Relaxed crystal structures

Cd2InBi5 (Cm), relaxed in r2SCAN+rVV10:
{"group": "Cm", "cell": {"a": 9.249, "b": 9.614, "c": 7.018, "beta": 130.67}, "sites": [["Cd", "2a", 0, 0, 0], ["Cd", "2a", 0.3493, 0, 0.5149], ["In", "2a", -0.0027, 0, 0.5293], ["Bi", "2a", 0.3997, 0, 0.1251], ["Bi", "4b", 0.1781, 0.3301, 0.9829], ["Bi", "4b", 0.219, 0.2859, 0.5695]]}

Zn2InBi5 (Cm), relaxed in r2SCAN+rVV10:
{"group": "Cm", "cell": {"a": 11.048, "b": 10.002, "c": 6.791, "beta": 142.33}, "sites": [["Zn", "2a", 0, 0, 0], ["Zn", "2a", 0.3478, 0, 0.6056], ["In", "2a", 0.0284, 0, 0.4504], ["Bi", "2a", 0.3335, 0, 0.1658], ["Bi", "4b", 0.1641, 0.3175, 1.0673], ["Bi", "4b", 0.2152, 0.299, 0.5774]]}

Hg2InBi5 (Cm), relaxed in r2SCAN+rVV10:
{"group": "Cm", "cell": {"a": 9.692, "b": 9.57, "c": 7.021, "beta": 133.14}, "sites": [["Hg", "2a", 0, 0, 0], ["Hg", "2a", 0.3738, 0, 0.4889], ["In", "2a", 0.0169, 0, 0.5642], ["Bi", "2a", 0.4487, 0, 0.1342], ["Bi", "4b", 0.1936, 0.332, 1.003], ["Bi", "4b", 0.2339, 0.269, 0.585]]}

Cd2InSb5 (C2/m), relaxed in r2SCAN+rVV10:
{"group": "C2/m", "cell": {"a": 10.405, "b": 8.51, "c": 6.164, "beta": 125.08}, "sites": [["Cd", "2a", 0, 0, 0], ["Cd", "2b", 0, 0.5, 0], ["In", "2c", 0, 0, 0.5], ["Sb", "2d", 0, 0.5, 0.5], ["Sb", "8j", 0.2454, 0.2487, 0.228]]}

Cd2InBi5 (C2/m), relaxed in r2SCAN+rVV10:
{"group": "C2/m", "cell": {"a": 10.392, "b": 8.782, "c": 6.376, "beta": 122.43}, "sites": [["Cd", "2a", 0, 0, 0], ["Cd", "2b", 0, 0.5, 0], ["In", "2c", 0, 0, 0.5], ["Bi", "2d", 0, 0.5, 0.5], ["Bi", "8j", 0.2393, 0.2523, 0.2293]]}

Cd2GaBi5 (Cm), relaxed in r2SCAN+rVV10:
{"group": "Cm", "cell": {"a": 10.713, "b": 10.237, "c": 6.755, "beta": 140.67}, "sites": [["Cd", "2a", 0, 0, 0], ["Cd", "2a", 0.3875, 0, 0.6555], ["Ga", "2a", 0.0445, 0, 0.4789], ["Bi", "2a", 0.3538, 0, 0.1493], ["Bi", "4b", 0.2165, 0.3099, 1.1084], ["Bi", "4b", 0.2243, 0.2839, 0.5671]]}

Cd2GaBi5 (Cm), relaxed in PBEsol:
{"group": "Cm", "cell": {"a": 10.478, "b": 10.187, "c": 6.616, "beta": 139.61}, "sites": [["Cd", "2a", 0, 0, 0], ["Cd", "2a", 0.3885, 0, 0.654], ["Ga", "2a", 0.036, 0, 0.4785], ["Bi", "2a", 0.361, 0, 0.1517], ["Bi", "4b", 0.2128, 0.3045, 0.1031], ["Bi", "4b", 0.2253, 0.2784, 0.5837]]}

Zn2GaBi5 (Cm), relaxed in r2SCAN+rVV10:
{"group": "Cm", "cell": {"a": 10.67, "b": 9.983, "c": 6.663, "beta": 141.93}, "sites": [["Zn", "2a", 0, 0, 0], ["Zn", "2a", 0.3555, 0, 0.604], ["Ga", "2a", 0.0441, 0, 0.4489], ["Bi", "2a", 0.3299, 0, 0.1313], ["Bi", "4b", 0.1898, 0.3233, 0.0741], ["Bi", "4b", 0.2209, 0.2953, 0.5676]]}
